Relaxed structures from a DFT study of an adlayer of atomic Si on Si-terminated TiSi(210) (axes b < c < a)

They can include metastable forms and reference structures, such as a clean host or a free molecule. Learned potentials proposed many of the starting structures, and made any amorphous part.

A slab (Si40Ti32), relaxed in rev-vdW-DF2 with the first 36 atoms held:
72
Lattice="10.9641 0 0 -4.5495 8.8918 0 0 0 25" pbc="T T F"
Si -0.157 1.901 6
Si 4.657 3.206 6
Si -2.432 6.347 6
Si 2.382 7.652 6
Ti 2.087 3.151 6.142
Ti 6.984 4.295 6.142
Ti -0.188 7.597 6.142
Ti 4.709 8.741 6.142
Ti 1.447 0.019 6.636
Ti 6.344 1.162 6.636
Ti -0.828 4.465 6.636
Ti 4.069 5.608 6.636
Si 3.774 1.107 6.778
Si 8.588 2.413 6.778
Si 1.499 5.553 6.778
Si 6.313 6.859 6.778
Si 8.401 0.67 8.426
Si 2.251 1.975 8.426
Si 6.126 5.116 8.426
Si -0.024 6.421 8.426
Ti -0.319 1.92 8.568
Ti 4.578 3.064 8.568
Ti -2.594 6.366 8.568
Ti 2.303 7.51 8.568
Ti 7.73 3.234 9.062
Ti 1.663 4.377 9.062
Ti 5.455 7.68 9.062
Ti -0.612 8.823 9.062
Si 6.182 1.181 9.204
Si -0.907 4.322 9.204
Si 3.907 5.627 9.204
Si -3.182 8.768 9.204
Si -0.155 0.744 10.852
Si 3.72 3.885 10.852
Si -2.43 5.19 10.852
Si 1.445 8.331 10.852
Ti 8.235 0.67 11.017
Ti 2.196 1.809 10.972
Ti 5.966 5.115 11.031
Ti -0.118 6.29 11.036
Ti -0.772 3.161 11.498
Ti 3.052 6.45 11.496
Ti -3.004 7.604 11.528
Ti 5.327 1.982 11.578
Si 7.627 3.113 11.616
Si 1.497 4.419 11.619
Si 5.389 7.527 11.587
Si -0.753 8.815 11.673
Si 1.208 2.64 13.103
Ti -0.261 0.602 13.326
Si 3.918 8.299 13.316
Ti 3.484 3.783 13.414
Si 6.105 3.889 13.396
Ti -2.512 5.058 13.398
Ti 1.367 8.313 13.386
Si -0.959 7.106 13.457
Ti 7.802 1.798 13.759
Ti 5.596 6.319 13.802
Ti 2.794 0.797 13.868
Ti 0.72 5.169 13.955
Si 3.049 6.182 14.142
Si -0.949 3.106 14.215
Si -3.222 7.547 14.189
Si 5.138 1.818 14.283
Si 1.491 2.942 15.418
Si 7.735 3.866 15.433
Si 5.327 8.195 15.519
Si -0.251 8.551 15.522
Si 0.916 0.533 15.835
Si 2.998 8.843 15.754
Si 1.469 7.018 15.932
Si 6.511 2.03 16.234

A slab (Si40Ti32), relaxed in rev-vdW-DF2 with the first 36 atoms held:
72
Lattice="10.9641 0 0 -4.5495 8.8918 0 0 0 25" pbc="T T F"
Si -0.157 1.901 6
Si 4.657 3.206 6
Si -2.432 6.347 6
Si 2.382 7.652 6
Ti 2.087 3.151 6.142
Ti 6.984 4.295 6.142
Ti -0.188 7.597 6.142
Ti 4.709 8.741 6.142
Ti 1.447 0.019 6.636
Ti 6.344 1.162 6.636
Ti -0.828 4.465 6.636
Ti 4.069 5.608 6.636
Si 3.774 1.107 6.778
Si 8.588 2.413 6.778
Si 1.499 5.553 6.778
Si 6.313 6.859 6.778
Si 8.401 0.67 8.426
Si 2.251 1.975 8.426
Si 6.126 5.116 8.426
Si -0.024 6.421 8.426
Ti -0.319 1.92 8.568
Ti 4.578 3.064 8.568
Ti -2.594 6.366 8.568
Ti 2.303 7.51 8.568
Ti 7.73 3.234 9.062
Ti 1.663 4.377 9.062
Ti 5.455 7.68 9.062
Ti -0.612 8.823 9.062
Si 6.182 1.181 9.204
Si -0.907 4.322 9.204
Si 3.907 5.627 9.204
Si -3.182 8.768 9.204
Si -0.155 0.744 10.852
Si 3.72 3.885 10.852
Si -2.43 5.19 10.852
Si 1.445 8.331 10.852
Ti 8.242 0.672 11.029
Ti 2.193 1.808 10.968
Ti 5.965 5.124 11.024
Ti -0.134 6.294 11.045
Ti 5.321 2.006 11.527
Ti -0.754 3.158 11.475
Ti 3.058 6.446 11.55
Ti -2.995 7.598 11.485
Si 7.657 3.094 11.628
Si 1.496 4.425 11.59
Si 5.409 7.52 11.651
Si -0.764 8.8 11.666
Si 1.218 2.654 13.1
Si 6.107 3.917 13.301
Ti 1.315 8.304 13.327
Si 3.871 8.306 13.306
Ti 3.487 3.817 13.356
Ti -2.482 5.071 13.405
Ti -0.227 0.601 13.476
Si -0.932 7.152 13.534
Ti 7.814 1.825 13.843
Ti 2.849 0.869 13.877
Ti 0.692 5.174 13.905
Ti 5.624 6.339 13.959
Si 5.209 1.751 14.102
Si -0.946 3.156 14.157
Si 3.008 6.207 14.248
Si -3.127 7.617 14.172
Si 1.251 2.811 15.418
Si 7.398 4.174 15.466
Si 4.898 8.745 15.496
Si 4.665 4.655 15.582
Si 1.185 6.97 15.703
Si 2.545 8.886 15.679
Si 3.794 2.473 15.923
Si 6.335 2.21 16.258

A slab (Si42Ti32), relaxed in rev-vdW-DF2 with the first 36 atoms held:
74
Lattice="10.9641 0 0 -4.5495 8.8918 0 0 0 25" pbc="T T F"
Si -0.157 1.901 6
Si 4.657 3.206 6
Si -2.432 6.347 6
Si 2.382 7.652 6
Ti 2.087 3.151 6.142
Ti 6.984 4.295 6.142
Ti -0.188 7.597 6.142
Ti 4.709 8.741 6.142
Ti 1.447 0.019 6.636
Ti 6.344 1.162 6.636
Ti -0.828 4.465 6.636
Ti 4.069 5.608 6.636
Si 3.774 1.107 6.778
Si 8.588 2.413 6.778
Si 1.499 5.553 6.778
Si 6.313 6.859 6.778
Si 8.401 0.67 8.426
Si 2.251 1.975 8.426
Si 6.126 5.116 8.426
Si -0.024 6.421 8.426
Ti -0.319 1.92 8.568
Ti 4.578 3.064 8.568
Ti -2.594 6.366 8.568
Ti 2.303 7.51 8.568
Ti 7.73 3.234 9.062
Ti 1.663 4.377 9.062
Ti 5.455 7.68 9.062
Ti -0.612 8.823 9.062
Si 6.182 1.181 9.204
Si -0.907 4.322 9.204
Si 3.907 5.627 9.204
Si -3.182 8.768 9.204
Si -0.155 0.744 10.852
Si 3.72 3.885 10.852
Si -2.43 5.19 10.852
Si 1.445 8.331 10.852
Ti 8.231 0.682 11.023
Ti 2.17 1.829 11.031
Ti 5.963 5.123 11.013
Ti -0.091 6.269 11.02
Ti -0.738 3.14 11.493
Ti 3.043 6.435 11.537
Ti -3.006 7.591 11.502
Ti 5.312 2.001 11.561
Si 7.618 3.118 11.617
Si 5.365 7.538 11.607
Si 1.508 4.372 11.658
Si -0.756 8.829 11.671
Ti -0.217 0.608 13.271
Si -0.949 7.035 13.34
Si 3.894 8.367 13.345
Si 1.358 2.697 13.409
Ti 3.571 3.898 13.356
Si 6.122 3.94 13.389
Ti -2.533 5.017 13.366
Ti 1.33 8.359 13.44
Ti 7.792 1.892 13.817
Ti 2.865 0.749 13.935
Ti 5.55 6.363 13.86
Si -0.931 3.092 14.05
Ti 0.673 5.182 13.991
Si -3.195 7.559 14.076
Si 3.008 6.218 14.217
Si 5.165 1.938 14.359
Si -0.267 8.077 15.491
Si 5.305 8.405 15.499
Si 0.665 1.207 15.738
Si 7.531 0.088 15.805
Si 8.455 3.74 15.819
Si 7.261 5.915 15.785
Si 1.709 7.019 16.138
Si -0.053 3.603 16.206
Si 6.648 2.208 16.298
Si -2.488 8.128 16.362

A slab (Si42Ti32), relaxed in rev-vdW-DF2 with the first 36 atoms held:
74
Lattice="10.9641 0 0 -4.5495 8.8918 0 0 0 25" pbc="T T F"
Si -0.157 1.901 6
Si 4.657 3.206 6
Si -2.432 6.347 6
Si 2.382 7.652 6
Ti 2.087 3.151 6.142
Ti 6.984 4.295 6.142
Ti -0.188 7.597 6.142
Ti 4.709 8.741 6.142
Ti 1.447 0.019 6.636
Ti 6.344 1.162 6.636
Ti -0.828 4.465 6.636
Ti 4.069 5.608 6.636
Si 3.774 1.107 6.778
Si 8.588 2.413 6.778
Si 1.499 5.553 6.778
Si 6.313 6.859 6.778
Si 8.401 0.67 8.426
Si 2.251 1.975 8.426
Si 6.126 5.116 8.426
Si -0.024 6.421 8.426
Ti -0.319 1.92 8.568
Ti 4.578 3.064 8.568
Ti -2.594 6.366 8.568
Ti 2.303 7.51 8.568
Ti 7.73 3.234 9.062
Ti 1.663 4.377 9.062
Ti 5.455 7.68 9.062
Ti -0.612 8.823 9.062
Si 6.182 1.181 9.204
Si -0.907 4.322 9.204
Si 3.907 5.627 9.204
Si -3.182 8.768 9.204
Si -0.155 0.744 10.852
Si 3.72 3.885 10.852
Si -2.43 5.19 10.852
Si 1.445 8.331 10.852
Ti 8.243 0.69 11.006
Ti 2.163 1.833 11.021
Ti 5.968 5.136 11.006
Ti -0.112 6.279 11.021
Ti 5.317 2.005 11.518
Ti -0.741 3.133 11.498
Ti 3.042 6.451 11.519
Ti -3.016 7.579 11.498
Si 7.66 3.097 11.628
Si 1.498 4.361 11.622
Si 5.385 7.543 11.628
Si -0.776 8.807 11.622
Ti 3.567 3.916 13.343
Si 6.125 3.907 13.271
Ti 1.292 8.361 13.343
Si 3.85 8.353 13.272
Ti -0.267 0.627 13.419
Si 1.321 2.721 13.426
Ti -2.541 5.073 13.42
Si -0.954 7.167 13.426
Ti 2.985 0.867 13.835
Ti 0.711 5.313 13.835
Ti 7.885 1.907 13.889
Ti 5.611 6.352 13.889
Si 5.288 1.826 14.188
Si -0.866 3.287 14.2
Si 3.013 6.271 14.188
Si -3.14 7.733 14.199
Si 7.198 3.863 15.524
Si 4.926 8.307 15.524
Si 3.475 2.538 15.69
Si 4.884 4.433 15.682
Si 1.201 6.984 15.69
Si 2.611 8.879 15.68
Si 10.039 1.716 15.929
Si 7.763 6.163 15.928
Si 7.833 1.978 16.763
Si 5.558 6.422 16.764

A slab (Si42Ti32), relaxed in rev-vdW-DF2 with the first 36 atoms held:
74
Lattice="10.9641 0 0 -4.5495 8.8918 0 0 0 25" pbc="T T F"
Si -0.157 1.901 6
Si 4.657 3.206 6
Si -2.432 6.347 6
Si 2.382 7.652 6
Ti 2.087 3.151 6.142
Ti 6.984 4.295 6.142
Ti -0.188 7.597 6.142
Ti 4.709 8.741 6.142
Ti 1.447 0.019 6.636
Ti 6.344 1.162 6.636
Ti -0.828 4.465 6.636
Ti 4.069 5.608 6.636
Si 3.774 1.107 6.778
Si 8.588 2.413 6.778
Si 1.499 5.553 6.778
Si 6.313 6.859 6.778
Si 8.401 0.67 8.426
Si 2.251 1.975 8.426
Si 6.126 5.116 8.426
Si -0.024 6.421 8.426
Ti -0.319 1.92 8.568
Ti 4.578 3.064 8.568
Ti -2.594 6.366 8.568
Ti 2.303 7.51 8.568
Ti 7.73 3.234 9.062
Ti 1.663 4.377 9.062
Ti 5.455 7.68 9.062
Ti -0.612 8.823 9.062
Si 6.182 1.181 9.204
Si -0.907 4.322 9.204
Si 3.907 5.627 9.204
Si -3.182 8.768 9.204
Si -0.155 0.744 10.852
Si 3.72 3.885 10.852
Si -2.43 5.19 10.852
Si 1.445 8.331 10.852
Ti 8.231 0.68 11.009
Ti 2.181 1.813 11.023
Ti 5.957 5.134 11.002
Ti -0.115 6.274 11.039
Ti 5.317 2 11.512
Ti -0.728 3.143 11.5
Ti 3.053 6.438 11.516
Ti -3.005 7.586 11.531
Si 7.634 3.117 11.599
Si 1.514 4.378 11.607
Si 5.374 7.542 11.608
Si -0.762 8.81 11.7
Ti -0.209 0.573 13.34
Si 1.347 2.701 13.325
Si 6.159 3.967 13.326
Si 3.873 8.384 13.326
Ti 3.575 3.907 13.36
Ti -2.52 5.05 13.387
Ti 1.32 8.327 13.413
Si -0.914 7.136 13.521
Ti 7.821 1.918 13.778
Ti 0.636 5.154 13.865
Ti 5.558 6.434 13.873
Ti 2.953 0.877 13.996
Si 5.302 1.833 14.127
Si -0.906 3.074 14.073
Si 2.878 6.309 14.171
Si -3.103 7.658 14.237
Si 4.256 4.917 15.632
Si 5.022 8.577 15.645
Si 7.17 0.014 15.652
Si 0.273 1.528 15.701
Si 7.436 5.88 15.72
Si 8.349 3.685 15.837
Si 3.898 2.533 15.969
Si -0.216 3.919 16.215
Si 6.531 2.213 16.274
Si 5.497 6.525 16.828

A slab (Si42Ti32), relaxed in rev-vdW-DF2 with the first 36 atoms held:
74
Lattice="10.9641 0 0 -4.5495 8.8918 0 0 0 25" pbc="T T F"
Si -0.157 1.901 6
Si 4.657 3.206 6
Si -2.432 6.347 6
Si 2.382 7.652 6
Ti 2.087 3.151 6.142
Ti 6.984 4.295 6.142
Ti -0.188 7.597 6.142
Ti 4.709 8.741 6.142
Ti 1.447 0.019 6.636
Ti 6.344 1.162 6.636
Ti -0.828 4.465 6.636
Ti 4.069 5.608 6.636
Si 3.774 1.107 6.778
Si 8.588 2.413 6.778
Si 1.499 5.553 6.778
Si 6.313 6.859 6.778
Si 8.401 0.67 8.426
Si 2.251 1.975 8.426
Si 6.126 5.116 8.426
Si -0.024 6.421 8.426
Ti -0.319 1.92 8.568
Ti 4.578 3.064 8.568
Ti -2.594 6.366 8.568
Ti 2.303 7.51 8.568
Ti 7.73 3.234 9.062
Ti 1.663 4.377 9.062
Ti 5.455 7.68 9.062
Ti -0.612 8.823 9.062
Si 6.182 1.181 9.204
Si -0.907 4.322 9.204
Si 3.907 5.627 9.204
Si -3.182 8.768 9.204
Si -0.155 0.744 10.852
Si 3.72 3.885 10.852
Si -2.43 5.19 10.852
Si 1.445 8.331 10.852
Ti 8.235 0.715 10.985
Ti 2.166 1.834 11.01
Ti 5.968 5.138 11.006
Ti -0.103 6.267 11.025
Ti 5.323 2.015 11.509
Ti 3.037 6.426 11.538
Ti -3.014 7.588 11.518
Ti -0.755 3.145 11.552
Si 1.504 4.348 11.627
Si 5.386 7.532 11.626
Si -0.773 8.83 11.603
Si 7.651 3.108 11.663
Si 3.816 8.376 13.168
Si 6.079 4.008 13.308
Si -0.962 7.148 13.332
Ti 1.285 8.35 13.297
Ti 10.64 0.606 13.414
Si 1.281 2.639 13.371
Ti 3.515 3.925 13.376
Ti -2.47 5.083 13.415
Ti 0.662 5.236 13.838
Ti 2.944 0.774 13.853
Ti 7.816 1.863 13.925
Ti 5.585 6.426 13.93
Si 5.218 1.879 14.099
Si -3.201 7.72 14.199
Si -0.881 3.092 14.316
Si 2.985 6.362 14.256
Si 7.307 3.968 15.433
Si -0.144 8.251 15.504
Si 4.508 8.432 15.468
Si 2.43 4.527 15.745
Si 6.712 0.13 15.786
Si 3.587 2.386 15.798
Si -0.997 6.038 15.826
Si 7.621 6.191 16.083
Si 0.16 4.054 16.308
Si 5.973 2.317 16.499

A slab (Si44Ti32), relaxed in rev-vdW-DF2 with the first 36 atoms held:
76
Lattice="10.9641 0 0 -4.5495 8.8918 0 0 0 25" pbc="T T F"
Si -0.157 1.901 6
Si 4.657 3.206 6
Si -2.432 6.347 6
Si 2.382 7.652 6
Ti 2.087 3.151 6.142
Ti 6.984 4.295 6.142
Ti -0.188 7.597 6.142
Ti 4.709 8.741 6.142
Ti 1.447 0.019 6.636
Ti 6.344 1.162 6.636
Ti -0.828 4.465 6.636
Ti 4.069 5.608 6.636
Si 3.774 1.107 6.778
Si 8.588 2.413 6.778
Si 1.499 5.553 6.778
Si 6.313 6.859 6.778
Si 8.401 0.67 8.426
Si 2.251 1.975 8.426
Si 6.126 5.116 8.426
Si -0.024 6.421 8.426
Ti -0.319 1.92 8.568
Ti 4.578 3.064 8.568
Ti -2.594 6.366 8.568
Ti 2.303 7.51 8.568
Ti 7.73 3.234 9.062
Ti 1.663 4.377 9.062
Ti 5.455 7.68 9.062
Ti -0.612 8.823 9.062
Si 6.182 1.181 9.204
Si -0.907 4.322 9.204
Si 3.907 5.627 9.204
Si -3.182 8.768 9.204
Si -0.155 0.744 10.852
Si 3.72 3.885 10.852
Si -2.43 5.19 10.852
Si 1.445 8.331 10.852
Ti 8.238 0.679 11.004
Ti 2.176 1.818 11.009
Ti 5.972 5.125 10.995
Ti -0.104 6.279 11.033
Ti 5.309 2.007 11.498
Ti -0.724 3.146 11.492
Ti 3.041 6.446 11.495
Ti -3.01 7.584 11.533
Si 7.631 3.112 11.603
Si 1.517 4.373 11.634
Si 5.377 7.528 11.621
Si -0.772 8.818 11.707
Ti -0.214 0.554 13.338
Si 1.367 2.669 13.339
Si 6.168 3.976 13.345
Si 3.895 8.385 13.338
Ti 3.598 3.891 13.382
Ti -2.496 5.033 13.358
Ti 1.318 8.35 13.395
Si -0.922 7.105 13.465
Ti 7.831 1.909 13.793
Ti 5.547 6.389 13.914
Si -0.887 3.065 14.038
Ti 0.708 5.159 13.966
Ti 2.933 0.839 14.071
Si 5.291 1.883 14.112
Si 2.972 6.292 14.058
Si -3.091 7.608 14.268
Si 0.693 1.286 15.716
Si 7.422 5.795 15.721
Si 1.226 7.233 15.668
Si 5.264 8.477 15.703
Si 7.419 0.083 15.793
Si 8.438 3.645 15.841
Si 3.718 4.837 15.924
Si 3.937 2.421 16.019
Si 6.552 2.223 16.274
Si -0.094 3.571 16.258
Si 5.457 6.346 16.802
Si 1.501 5.23 16.86

A slab (Si44Ti32), relaxed in rev-vdW-DF2 with the first 36 atoms held:
76
Lattice="10.9641 0 0 -4.5495 8.8918 0 0 0 25" pbc="T T F"
Si -0.157 1.901 6
Si 4.657 3.206 6
Si -2.432 6.347 6
Si 2.382 7.652 6
Ti 2.087 3.151 6.142
Ti 6.984 4.295 6.142
Ti -0.188 7.597 6.142
Ti 4.709 8.741 6.142
Ti 1.447 0.019 6.636
Ti 6.344 1.162 6.636
Ti -0.828 4.465 6.636
Ti 4.069 5.608 6.636
Si 3.774 1.107 6.778
Si 8.588 2.413 6.778
Si 1.499 5.553 6.778
Si 6.313 6.859 6.778
Si 8.401 0.67 8.426
Si 2.251 1.975 8.426
Si 6.126 5.116 8.426
Si -0.024 6.421 8.426
Ti -0.319 1.92 8.568
Ti 4.578 3.064 8.568
Ti -2.594 6.366 8.568
Ti 2.303 7.51 8.568
Ti 7.73 3.234 9.062
Ti 1.663 4.377 9.062
Ti 5.455 7.68 9.062
Ti -0.612 8.823 9.062
Si 6.182 1.181 9.204
Si -0.907 4.322 9.204
Si 3.907 5.627 9.204
Si -3.182 8.768 9.204
Si -0.155 0.744 10.852
Si 3.72 3.885 10.852
Si -2.43 5.19 10.852
Si 1.445 8.331 10.852
Ti 8.239 0.671 11.026
Ti 2.173 1.831 11.029
Ti 5.967 5.123 11.005
Ti -0.094 6.271 11.003
Ti 5.308 2.007 11.49
Ti -0.725 3.156 11.48
Ti 3.042 6.45 11.526
Ti -2.996 7.583 11.492
Si 7.628 3.108 11.617
Si 5.38 7.537 11.627
Si 1.522 4.379 11.662
Si -0.76 8.822 11.68
Ti -0.194 0.633 13.335
Ti -2.542 5.064 13.343
Si 1.348 2.693 13.4
Ti 3.583 3.824 13.421
Si 6.132 3.931 13.365
Si -0.917 7.101 13.386
Ti 1.355 8.295 13.361
Si 3.917 8.35 13.374
Ti 7.829 1.883 13.819
Ti 5.612 6.386 13.9
Ti 2.901 0.758 14.024
Si -0.943 3.145 14.011
Ti 0.658 5.212 14
Si 5.282 1.76 14.105
Si -3.171 7.605 14.065
Si 3.102 6.154 14.241
Si 5.296 8.406 15.623
Si 1.525 7.15 15.673
Si 7.456 0.122 15.84
Si 0.56 1.309 15.832
Si 8.27 3.753 15.758
Si 3.937 2.66 15.889
Si 7.287 5.987 15.852
Si -1.719 7.416 16.134
Si 6.476 2.221 16.276
Si -0.312 3.655 16.254
Si 2.687 0.821 16.799
Si 0.031 5.943 16.958

A slab (Si44Ti32), relaxed in rev-vdW-DF2 with the first 36 atoms held:
76
Lattice="10.9641 0 0 -4.5495 8.8918 0 0 0 25" pbc="T T F"
Si -0.157 1.901 6
Si 4.657 3.206 6
Si -2.432 6.347 6
Si 2.382 7.652 6
Ti 2.087 3.151 6.142
Ti 6.984 4.295 6.142
Ti -0.188 7.597 6.142
Ti 4.709 8.741 6.142
Ti 1.447 0.019 6.636
Ti 6.344 1.162 6.636
Ti -0.828 4.465 6.636
Ti 4.069 5.608 6.636
Si 3.774 1.107 6.778
Si 8.588 2.413 6.778
Si 1.499 5.553 6.778
Si 6.313 6.859 6.778
Si 8.401 0.67 8.426
Si 2.251 1.975 8.426
Si 6.126 5.116 8.426
Si -0.024 6.421 8.426
Ti -0.319 1.92 8.568
Ti 4.578 3.064 8.568
Ti -2.594 6.366 8.568
Ti 2.303 7.51 8.568
Ti 7.73 3.234 9.062
Ti 1.663 4.377 9.062
Ti 5.455 7.68 9.062
Ti -0.612 8.823 9.062
Si 6.182 1.181 9.204
Si -0.907 4.322 9.204
Si 3.907 5.627 9.204
Si -3.182 8.768 9.204
Si -0.155 0.744 10.852
Si 3.72 3.885 10.852
Si -2.43 5.19 10.852
Si 1.445 8.331 10.852
Ti 8.232 0.682 11.026
Ti 2.173 1.825 11.024
Ti 5.962 5.127 11.007
Ti -0.079 6.262 11.001
Ti 5.315 2.007 11.505
Ti -0.731 3.146 11.508
Ti 3.035 6.444 11.53
Ti -3.012 7.59 11.488
Si 7.626 3.113 11.621
Si 5.363 7.538 11.615
Si 1.524 4.364 11.651
Si -0.757 8.841 11.69
Si -0.964 7.024 13.244
Ti -0.187 0.617 13.291
Si 1.377 2.672 13.395
Ti 3.588 3.854 13.411
Si 6.125 3.957 13.373
Ti -2.541 5.032 13.363
Ti 1.342 8.261 13.446
Si 3.906 8.372 13.352
Ti 7.85 1.924 13.834
Ti 0.652 5.197 13.924
Ti 5.585 6.417 13.893
Ti 2.946 0.72 14.099
Si 5.303 1.782 14.132
Si -0.896 3.125 14.063
Si -3.17 7.613 14.096
Si 3.05 6.191 14.252
Si -0.117 7.327 15.442
Si 5.26 8.568 15.553
Si 7.441 0.203 15.801
Si 0.361 1.554 15.807
Si 8.297 3.806 15.811
Si 7.225 5.974 15.818
Si 3.948 2.771 15.853
Si -0.262 3.899 16.224
Si 2.013 6.979 16.249
Si 6.48 2.291 16.321
Si -2.145 7.798 16.354
Si 2.445 1.183 16.849

A slab (Si46Ti32), relaxed in rev-vdW-DF2 with the first 36 atoms held:
78
Lattice="10.9641 0 0 -4.5495 8.8918 0 0 0 25" pbc="T T F"
Si -0.157 1.901 6
Si 4.657 3.206 6
Si -2.432 6.347 6
Si 2.382 7.652 6
Ti 2.087 3.151 6.142
Ti 6.984 4.295 6.142
Ti -0.188 7.597 6.142
Ti 4.709 8.741 6.142
Ti 1.447 0.019 6.636
Ti 6.344 1.162 6.636
Ti -0.828 4.465 6.636
Ti 4.069 5.608 6.636
Si 3.774 1.107 6.778
Si 8.588 2.413 6.778
Si 1.499 5.553 6.778
Si 6.313 6.859 6.778
Si 8.401 0.67 8.426
Si 2.251 1.975 8.426
Si 6.126 5.116 8.426
Si -0.024 6.421 8.426
Ti -0.319 1.92 8.568
Ti 4.578 3.064 8.568
Ti -2.594 6.366 8.568
Ti 2.303 7.51 8.568
Ti 7.73 3.234 9.062
Ti 1.663 4.377 9.062
Ti 5.455 7.68 9.062
Ti -0.612 8.823 9.062
Si 6.182 1.181 9.204
Si -0.907 4.322 9.204
Si 3.907 5.627 9.204
Si -3.182 8.768 9.204
Si -0.155 0.744 10.852
Si 3.72 3.885 10.852
Si -2.43 5.19 10.852
Si 1.445 8.331 10.852
Ti 8.237 0.677 11.029
Ti 2.172 1.826 11.011
Ti 5.962 5.126 11
Ti -0.102 6.278 11.011
Ti 5.316 2.019 11.491
Ti -0.737 3.145 11.488
Ti 3.06 6.444 11.486
Ti -2.997 7.592 11.495
Si 7.632 3.114 11.63
Si 1.514 4.372 11.628
Si 5.387 7.535 11.657
Si -0.761 8.837 11.694
Si 1.349 2.699 13.347
Ti -2.53 5.085 13.35
Ti -0.232 0.611 13.392
Ti 3.593 3.885 13.376
Si 6.152 3.97 13.383
Si -0.918 7.103 13.381
Ti 1.342 8.31 13.37
Si 3.9 8.374 13.374
Ti 7.832 1.924 13.854
Ti 0.67 5.198 13.926
Si -0.922 3.15 14.036
Si 2.947 6.28 14.043
Ti 5.563 6.381 14.012
Ti 2.886 0.811 14.065
Si 5.29 1.815 14.081
Si -3.163 7.638 14.078
Si 0.71 7.303 15.708
Si 7.203 0.016 15.769
Si 8.406 3.712 15.846
Si 5.116 8.525 15.757
Si 0.496 1.381 15.851
Si 4.025 2.592 15.941
Si 3.841 5.016 15.918
Si 7.673 5.999 15.899
Si -1.59 7.789 16.132
Si 6.53 2.231 16.315
Si -0.12 3.664 16.27
Si 1.522 5.322 16.662
Si 5.562 6.443 16.875
Si 2.542 1.026 16.971

A slab (Si46Ti32), relaxed in rev-vdW-DF2 with the first 36 atoms held:
78
Lattice="10.9641 0 0 -4.5495 8.8918 0 0 0 25" pbc="T T F"
Si -0.157 1.901 6
Si 4.657 3.206 6
Si -2.432 6.347 6
Si 2.382 7.652 6
Ti 2.087 3.151 6.142
Ti 6.984 4.295 6.142
Ti -0.188 7.597 6.142
Ti 4.709 8.741 6.142
Ti 1.447 0.019 6.636
Ti 6.344 1.162 6.636
Ti -0.828 4.465 6.636
Ti 4.069 5.608 6.636
Si 3.774 1.107 6.778
Si 8.588 2.413 6.778
Si 1.499 5.553 6.778
Si 6.313 6.859 6.778
Si 8.401 0.67 8.426
Si 2.251 1.975 8.426
Si 6.126 5.116 8.426
Si -0.024 6.421 8.426
Ti -0.319 1.92 8.568
Ti 4.578 3.064 8.568
Ti -2.594 6.366 8.568
Ti 2.303 7.51 8.568
Ti 7.73 3.234 9.062
Ti 1.663 4.377 9.062
Ti 5.455 7.68 9.062
Ti -0.612 8.823 9.062
Si 6.182 1.181 9.204
Si -0.907 4.322 9.204
Si 3.907 5.627 9.204
Si -3.182 8.768 9.204
Si -0.155 0.744 10.852
Si 3.72 3.885 10.852
Si -2.43 5.19 10.852
Si 1.445 8.331 10.852
Ti 8.241 0.671 11.015
Ti 2.168 1.83 11.029
Ti 5.963 5.127 10.995
Ti -0.105 6.275 11.003
Ti 3.055 6.459 11.432
Ti 5.312 2.011 11.499
Ti -0.735 3.15 11.488
Ti -2.983 7.59 11.492
Si 7.624 3.107 11.608
Si 1.506 4.384 11.649
Si 5.39 7.536 11.643
Si -0.754 8.842 11.707
Si 6.136 3.946 13.349
Ti -2.548 5.057 13.338
Ti -0.203 0.633 13.385
Si 1.34 2.719 13.381
Ti 3.59 3.845 13.394
Si -0.923 7.098 13.388
Ti 1.358 8.306 13.431
Si 3.924 8.381 13.363
Ti 7.795 1.904 13.806
Si 2.969 6.216 13.898
Si -0.96 3.119 14.03
Ti 0.598 5.193 14.016
Ti 5.582 6.385 13.985
Si -3.192 7.626 14.035
Ti 2.884 0.803 14.079
Si 5.272 1.806 14.109
Si 5.251 8.534 15.747
Si 7.41 0.114 15.815
Si 8.322 3.649 15.795
Si 7.637 5.954 15.806
Si 0.591 1.358 15.852
Si 3.897 5.148 15.851
Si 3.971 2.632 15.97
Si 2.025 6.76 16.003
Si -1.492 7.586 15.953
Si 6.491 2.215 16.337
Si -0.275 3.653 16.278
Si 0.051 5.944 16.847
Si 5.623 6.456 16.86
Si 2.651 0.87 16.951
